Relaxed structures: Pm-3m Mg3NF3(100) on P4mm PbTiO3(210)

2 cells of Mg3NF3(100) on 1 of PbTiO3(210), with [010] along [001]; the film is strained by +4.2% and −1.1% in the plane and −0.4% along its normal. The learned potential PET-MAD placed the film on the substrate, for up to three pairs of terminations. DFT then relaxed up to 6 Å on each side of the interface, with the rest of the substrate held and the rest of the film rigid, and the same atoms of each slab alone.

The interface (30 F, 30 Mg, 10 N, 33 O, 11 Pb and 11 Ti atoms), relaxed in r2SCAN+rVV10:
125
Lattice="4.1329 0 0 0 8.7102 0 0 0 53.76" pbc="T T F"
O 2.487 1.316 7.129
Pb 0.225 5.2 7.535
O 2.536 7.063 8.139
O 0.367 2.899 8.175
Pb 3.989 0.124 8.322
Ti 2.187 2.605 8.294
O 2.481 4.507 8.641
O 0.429 6.029 9.713
Ti 2.269 6.264 9.749
O 2.516 1.748 9.878
O 2.512 7.815 10.783
Pb 0.052 3.524 10.862
O 2.556 5.167 11.55
Ti 2.203 0.833 11.586
O 0.447 0.874 11.629
O 2.542 2.613 12.451
Pb 0.016 6.968 12.451
O 2.542 0 13.322
O 0.443 4.355 13.322
Ti 2.231 4.355 13.322
Pb 0.016 1.742 14.193
O 2.542 6.097 14.193
O 2.542 3.484 15.064
O 0.443 7.839 15.064
Ti 2.231 7.839 15.064
O 2.542 0.871 15.935
Pb 0.016 5.226 15.935
O 0.443 2.613 16.806
Ti 2.231 2.613 16.806
O 2.542 6.968 16.806
Pb 0.016 0 17.677
O 2.542 4.355 17.677
O 2.542 1.742 18.548
O 0.443 6.097 18.548
Ti 2.231 6.097 18.548
Pb 0.016 3.484 19.419
O 2.542 7.839 19.419
O 0.443 0.871 20.29
Ti 2.231 0.871 20.29
O 2.542 5.226 20.29
Pb 0.029 6.966 21.137
O 2.554 2.626 21.183
O 2.541 0.098 22.043
Ti 2.239 4.347 22.046
O 0.451 4.345 22.093
O 2.563 6.103 22.765
Pb 0.06 1.69 22.892
O 0.406 7.789 23.624
Ti 2.196 7.792 23.754
O 2.522 3.566 23.888
Pb 0.047 5.346 24.541
O 2.443 0.698 24.932
O 2.434 6.768 25.243
Ti 2.247 2.452 25.485
O 0.409 2.597 25.486
Mg 2.472 8.216 26.64
F 0.36 0.036 27.147
N 2.411 2.608 27.401
Mg 0.326 2.293 27.51
F 0.354 4.678 27.752
Mg 2.419 4.707 27.952
N 2.437 6.737 28.024
Mg 0.373 6.774 28.028
F 0.346 2.318 29.603
Mg 2.412 2.35 29.827
F 2.416 4.371 29.887
F 2.421 0.397 30.038
F 0.364 7.015 30.018
Mg 2.432 7.154 29.975
Mg 2.421 4.65 31.938
Mg 0.353 2.483 32.006
N 2.419 2.483 31.991
F 0.355 4.652 31.954
Mg 0.358 6.83 32.039
N 2.424 6.841 32.024
F 0.355 0.331 32.075
Mg 2.421 0.34 32.07
F 2.422 0.312 34.102
F 0.355 2.49 34.102
Mg 2.422 2.49 34.102
F 2.422 4.667 34.102
F 0.355 6.845 34.102
Mg 2.422 6.845 34.102
F 0.355 0.312 36.184
Mg 2.422 0.312 36.184
Mg 0.355 2.49 36.184
N 2.422 2.49 36.184
F 0.355 4.667 36.184
Mg 2.422 4.667 36.184
Mg 0.355 6.845 36.184
N 2.422 6.845 36.184
F 2.422 0.312 38.265
F 0.355 2.49 38.265
Mg 2.422 2.49 38.265
F 2.422 4.667 38.265
F 0.355 6.845 38.265
Mg 2.422 6.845 38.265
F 0.355 0.312 40.346
Mg 2.422 0.312 40.346
Mg 0.355 2.49 40.346
N 2.422 2.49 40.346
F 0.355 4.667 40.346
Mg 2.422 4.667 40.346
Mg 0.355 6.845 40.346
N 2.422 6.845 40.346
F 2.418 0.312 42.425
F 0.353 2.489 42.43
Mg 2.42 2.487 42.429
F 2.418 4.667 42.425
F 0.353 6.844 42.43
Mg 2.42 6.843 42.429
F 0.352 0.311 44.489
Mg 2.417 0.309 44.529
Mg 0.352 2.484 44.534
N 2.418 2.487 44.506
F 0.352 4.667 44.489
Mg 2.417 4.664 44.529
Mg 0.352 6.839 44.534
N 2.418 6.842 44.506
Mg 2.417 2.486 46.545
Mg 2.417 6.841 46.545
F 2.414 0.31 46.582
F 0.35 2.488 46.647
F 2.414 4.665 46.582
F 0.35 6.843 46.647

The strained slab of Pm-3m Mg3NF3(100) alone (30 F, 30 Mg and 10 N atoms), relaxed in r2SCAN+rVV10:
70
Lattice="4.1329 0 0 0 8.7102 0 0 0 33.6" pbc="T T F"
F 0.354 0.318 7.31
F 0.354 4.673 7.31
Mg 2.42 0.319 7.53
Mg 0.354 2.497 7.454
N 2.42 2.496 7.511
Mg 2.42 4.674 7.53
Mg 0.354 6.852 7.454
N 2.42 6.851 7.511
F 2.421 0.319 9.593
F 0.355 2.496 9.589
Mg 2.421 2.495 9.595
F 2.421 4.674 9.594
F 0.354 6.851 9.589
Mg 2.421 6.851 9.595
F 0.355 0.32 11.678
Mg 2.422 0.319 11.688
Mg 0.355 2.497 11.679
N 2.422 2.497 11.682
F 0.355 4.675 11.678
Mg 2.422 4.674 11.688
Mg 0.355 6.852 11.679
N 2.422 6.852 11.682
F 2.423 0.32 13.77
F 0.356 2.498 13.77
Mg 2.423 2.498 13.77
F 2.423 4.675 13.77
F 0.356 6.853 13.77
Mg 2.423 6.853 13.77
F 0.356 0.32 15.851
Mg 2.423 0.32 15.851
Mg 0.356 2.498 15.851
N 2.423 2.498 15.851
F 0.356 4.675 15.851
Mg 2.423 4.675 15.851
Mg 0.356 6.853 15.851
N 2.423 6.853 15.851
F 2.423 0.32 17.932
F 0.356 2.498 17.932
Mg 2.423 2.498 17.932
F 2.423 4.675 17.932
F 0.356 6.853 17.932
Mg 2.423 6.853 17.932
F 0.356 0.32 20.014
Mg 2.423 0.32 20.014
Mg 0.356 2.498 20.014
N 2.423 2.498 20.014
F 0.356 4.675 20.014
Mg 2.423 4.675 20.014
Mg 0.356 6.853 20.014
N 2.423 6.853 20.014
F 2.42 0.32 22.093
F 0.355 2.497 22.098
Mg 2.422 2.496 22.096
F 2.42 4.676 22.093
F 0.355 6.852 22.098
Mg 2.422 6.851 22.096
F 0.353 0.32 24.156
Mg 2.419 0.317 24.196
Mg 0.353 2.492 24.201
N 2.42 2.495 24.173
F 0.353 4.675 24.156
Mg 2.419 4.672 24.196
Mg 0.353 6.847 24.201
N 2.42 6.85 24.173
F 2.415 0.319 26.249
Mg 2.419 2.494 26.213
F 2.415 4.674 26.249
Mg 2.419 6.849 26.213
F 0.352 2.496 26.314
F 0.352 6.851 26.314

The interface (30 F, 30 Mg, 10 N, 33 O, 11 Pb and 11 Ti atoms), relaxed in r2SCAN+rVV10:
125
Lattice="4.1329 0 0 0 8.7102 0 0 0 53.76" pbc="T T F"
O 2.487 1.316 7.198
Pb 0.225 5.2 7.604
O 0.367 2.899 8.244
O 2.536 7.063 8.208
Pb 3.989 0.124 8.392
Ti 2.187 2.605 8.363
O 2.481 4.507 8.71
O 0.429 6.029 9.782
Ti 2.269 6.264 9.818
O 2.516 1.748 9.947
Pb 0.052 3.524 10.931
O 2.512 7.815 10.852
O 2.556 5.167 11.619
Ti 2.203 0.833 11.655
O 0.447 0.874 11.699
O 2.542 2.613 12.52
Pb 0.016 6.968 12.52
O 2.542 0 13.391
O 0.443 4.355 13.391
Ti 2.231 4.355 13.391
Pb 0.016 1.742 14.262
O 2.542 6.097 14.262
O 2.542 3.484 15.133
O 0.443 7.839 15.133
Ti 2.231 7.839 15.133
O 2.542 0.871 16.004
Pb 0.016 5.226 16.004
O 0.443 2.613 16.875
Ti 2.231 2.613 16.875
O 2.542 6.968 16.875
Pb 0.016 0 17.746
O 2.542 4.355 17.746
O 2.542 1.742 18.617
O 0.443 6.097 18.617
Ti 2.231 6.097 18.617
Pb 0.016 3.484 19.488
O 2.542 7.839 19.488
O 0.443 0.871 20.359
Ti 2.231 0.871 20.359
O 2.542 5.226 20.359
O 2.569 2.614 21.259
Pb 4.123 6.968 21.261
O 2.501 0.026 22.073
O 0.497 4.356 22.127
Ti 2.254 4.396 22.119
Pb 0.096 1.633 22.799
O 2.534 6.106 22.975
O 0.33 7.778 23.753
O 2.693 3.527 23.896
Ti 2.113 7.782 23.92
O 2.569 0.834 24.657
Pb 4.081 5.581 25.036
Ti 2.514 2.459 25.337
O 2.039 6.866 25.532
O 0.766 2.729 25.649
F 2.968 2.852 27.307
Mg 1.433 7.416 27.485
F 1.237 0.738 27.638
Mg 0.927 2.873 27.64
F 1.065 4.935 27.565
F 3.496 7.295 27.595
F 3.247 5.024 29.646
Mg 1.187 5.087 29.591
N 1.276 7.24 29.639
Mg 3.338 7.234 29.613
Mg 1.2 0.695 29.666
F 3.264 0.752 29.692
N 1.12 2.885 29.675
Mg 3.184 2.886 29.762
F 1.19 5.052 31.741
Mg 1.237 7.224 31.734
F 3.303 7.231 31.741
F 1.195 0.719 31.753
Mg 1.152 2.902 31.766
F 3.221 2.895 31.769
Mg 1.194 0.707 33.838
F 3.26 0.707 33.838
N 1.194 2.884 33.838
Mg 3.26 2.884 33.838
Mg 1.194 5.062 33.838
F 3.26 5.062 33.838
N 1.194 7.239 33.838
Mg 3.26 7.239 33.838
F 1.194 0.707 35.919
Mg 1.194 2.884 35.919
F 3.26 2.884 35.919
F 1.194 5.062 35.919
Mg 1.194 7.239 35.919
F 3.26 7.239 35.919
Mg 1.194 0.707 38
F 3.26 0.707 38
N 1.194 2.884 38
Mg 3.26 2.884 38
Mg 1.194 5.062 38
F 3.26 5.062 38
N 1.194 7.239 38
Mg 3.26 7.239 38
F 1.194 0.707 40.082
Mg 1.194 2.884 40.082
F 3.26 2.884 40.082
F 1.194 5.062 40.082
Mg 1.194 7.239 40.082
F 3.26 7.239 40.082
Mg 1.194 0.705 42.166
F 3.261 0.707 42.162
N 1.193 2.883 42.162
Mg 3.26 2.881 42.174
Mg 1.194 5.06 42.166
F 3.261 5.062 42.162
N 1.193 7.238 42.162
Mg 3.26 7.236 42.174
F 1.188 0.704 44.249
F 1.188 5.059 44.249
Mg 1.191 2.881 44.258
F 3.257 2.881 44.251
Mg 1.191 7.236 44.258
F 3.257 7.237 44.251
Mg 1.189 0.703 46.328
N 1.188 2.881 46.341
Mg 1.189 5.058 46.328
N 1.188 7.236 46.341
Mg 3.256 2.881 46.412
Mg 3.256 7.236 46.412
F 3.256 0.704 46.562
F 3.256 5.059 46.562

The strained slab of Pm-3m Mg3NF3(100) alone (30 F, 30 Mg and 10 N atoms), relaxed in r2SCAN+rVV10:
70
Lattice="4.1329 0 0 0 8.7102 0 0 0 33.6" pbc="T T F"
F 1.185 0.702 7.335
F 3.252 2.874 7.27
F 1.183 5.057 7.335
F 3.252 7.229 7.27
Mg 1.185 2.867 7.399
Mg 1.185 7.221 7.399
Mg 1.185 0.697 9.406
F 3.252 0.697 9.434
N 1.185 2.875 9.426
Mg 3.252 2.876 9.407
Mg 1.185 5.052 9.406
F 3.252 5.052 9.434
N 1.185 7.23 9.426
Mg 3.252 7.231 9.407
F 1.186 0.698 11.501
Mg 1.186 2.874 11.507
F 3.253 2.875 11.498
F 1.186 5.053 11.501
Mg 1.186 7.23 11.506
F 3.253 7.231 11.498
Mg 1.187 0.698 13.588
F 3.253 0.698 13.588
N 1.187 2.876 13.588
Mg 3.253 2.876 13.588
Mg 1.187 5.053 13.588
F 3.253 5.053 13.588
N 1.187 7.231 13.588
Mg 3.253 7.231 13.588
F 1.187 0.698 15.67
Mg 1.187 2.876 15.67
F 3.253 2.876 15.67
F 1.187 5.053 15.67
Mg 1.187 7.231 15.67
F 3.253 7.231 15.67
Mg 1.187 0.698 17.751
F 3.253 0.698 17.751
N 1.187 2.876 17.751
Mg 3.253 2.876 17.751
Mg 1.187 5.053 17.751
F 3.253 5.053 17.751
N 1.187 7.231 17.751
Mg 3.253 7.231 17.751
F 1.187 0.698 19.832
Mg 1.187 2.876 19.832
F 3.253 2.876 19.832
F 1.187 5.053 19.832
Mg 1.187 7.231 19.832
F 3.253 7.231 19.832
Mg 1.187 0.697 21.917
F 3.254 0.698 21.913
N 1.186 2.875 21.912
Mg 3.253 2.873 21.924
Mg 1.187 5.052 21.917
F 3.254 5.053 21.913
N 1.186 7.23 21.912
Mg 3.253 7.228 21.924
F 1.181 0.696 24
Mg 1.184 2.873 24.009
F 3.251 2.873 24.002
F 1.181 5.051 24
Mg 1.184 7.228 24.009
F 3.251 7.228 24.002
Mg 1.182 0.695 26.078
N 1.181 2.873 26.091
Mg 1.182 5.05 26.078
N 1.181 7.228 26.091
Mg 3.249 2.873 26.163
Mg 3.249 7.228 26.163
F 3.249 0.695 26.313
F 3.249 5.05 26.313

The interface (30 F, 30 Mg, 10 N, 33 O, 11 Pb and 11 Ti atoms), relaxed in r2SCAN+rVV10:
125
Lattice="4.1329 0 0 0 8.7102 0 0 0 53.76" pbc="T T F"
O 0.549 2.516 7.004
O 2.388 7.176 7.396
Ti 2.258 2.722 7.461
Pb 0.102 8.415 8.048
O 2.443 4.346 8.134
Ti 2.212 6.16 8.84
O 2.506 1.66 8.881
O 0.398 6.185 9.04
O 2.563 7.834 9.934
Pb 0.036 3.622 9.992
Ti 2.231 0.823 10.738
O 0.466 0.871 10.697
O 2.557 5.187 10.756
O 2.568 2.607 11.573
Pb 0.001 6.95 11.565
O 2.542 0 12.475
O 0.443 4.355 12.475
Ti 2.231 4.355 12.475
Pb 0.016 1.742 13.346
O 2.542 6.097 13.346
O 2.542 3.484 14.217
O 0.443 7.839 14.217
Ti 2.231 7.839 14.217
O 2.542 0.871 15.088
Pb 0.016 5.226 15.088
O 0.443 2.613 15.96
Ti 2.231 2.613 15.96
O 2.542 6.968 15.96
Pb 0.016 0 16.831
O 2.542 4.355 16.831
O 2.542 1.742 17.701
O 0.443 6.097 17.701
Ti 2.231 6.097 17.701
Pb 0.016 3.484 18.573
O 2.542 7.839 18.573
O 0.443 0.871 19.444
Ti 2.231 0.871 19.444
O 2.542 5.226 19.444
O 2.552 2.611 20.276
Pb 0.027 6.872 20.258
O 0.406 4.345 21.126
Ti 2.184 4.304 21.189
O 2.545 0.124 21.288
O 2.464 6.145 21.898
Pb 4.049 1.772 22.095
O 2.507 3.5 22.849
Ti 2.266 7.666 22.873
O 0.429 7.917 22.988
Pb 3.829 4.823 24.097
O 2.557 0.717 24.423
O 2.544 6.738 24.465
Pb 0.199 8.126 25.23
O 2.485 3.874 25.694
O 0.442 1.91 25.824
Ti 2.308 2.075 25.764
Mg 2.451 4.386 27.59
N 2.442 1.875 27.779
Mg 0.364 2.025 27.828
F 0.386 4.212 27.873
Mg 0.389 6.397 28.052
N 2.456 6.412 28.05
F 0.378 8.544 28.191
Mg 2.439 8.469 28.168
F 0.377 2.083 29.945
Mg 2.443 2.079 30.007
F 2.45 4.124 30.033
Mg 2.455 6.175 30.09
F 0.388 6.275 30.103
F 2.446 8.673 30.114
Mg 0.382 2.007 32.116
N 2.449 2.018 32.128
F 0.384 4.176 32.145
N 2.452 6.347 32.149
F 0.384 8.54 32.136
Mg 2.45 8.546 32.127
Mg 2.45 4.162 32.168
Mg 0.386 6.365 32.156
F 0.385 2.005 34.228
Mg 2.451 2.005 34.228
F 2.451 4.182 34.228
F 0.385 6.36 34.228
Mg 2.451 6.36 34.228
F 2.451 8.537 34.228
Mg 0.385 2.005 36.309
N 2.451 2.005 36.309
F 0.385 4.182 36.309
Mg 2.451 4.182 36.309
Mg 0.385 6.36 36.309
N 2.451 6.36 36.309
F 0.385 8.537 36.309
Mg 2.451 8.537 36.309
F 0.385 2.005 38.39
Mg 2.451 2.005 38.39
F 2.451 4.182 38.39
F 0.385 6.36 38.39
Mg 2.451 6.36 38.39
F 2.451 8.537 38.39
Mg 0.385 2.005 40.471
N 2.451 2.005 40.471
F 0.385 4.182 40.471
Mg 2.451 4.182 40.471
Mg 0.385 6.36 40.471
N 2.451 6.36 40.471
F 0.385 8.537 40.471
Mg 2.451 8.537 40.471
F 0.383 2.004 42.556
Mg 2.45 2.002 42.554
F 2.448 4.182 42.551
F 0.383 6.359 42.556
Mg 2.45 6.358 42.554
F 2.448 8.537 42.551
N 2.448 2.002 44.632
F 0.381 4.182 44.614
N 2.448 6.357 44.632
F 0.381 8.537 44.614
Mg 0.382 1.999 44.659
Mg 2.447 4.179 44.654
Mg 0.382 6.354 44.659
Mg 2.447 8.534 44.654
Mg 2.447 2.001 46.671
F 2.444 4.181 46.707
Mg 2.447 6.356 46.671
F 2.444 8.536 46.707
F 0.38 2.003 46.772
F 0.38 6.358 46.772
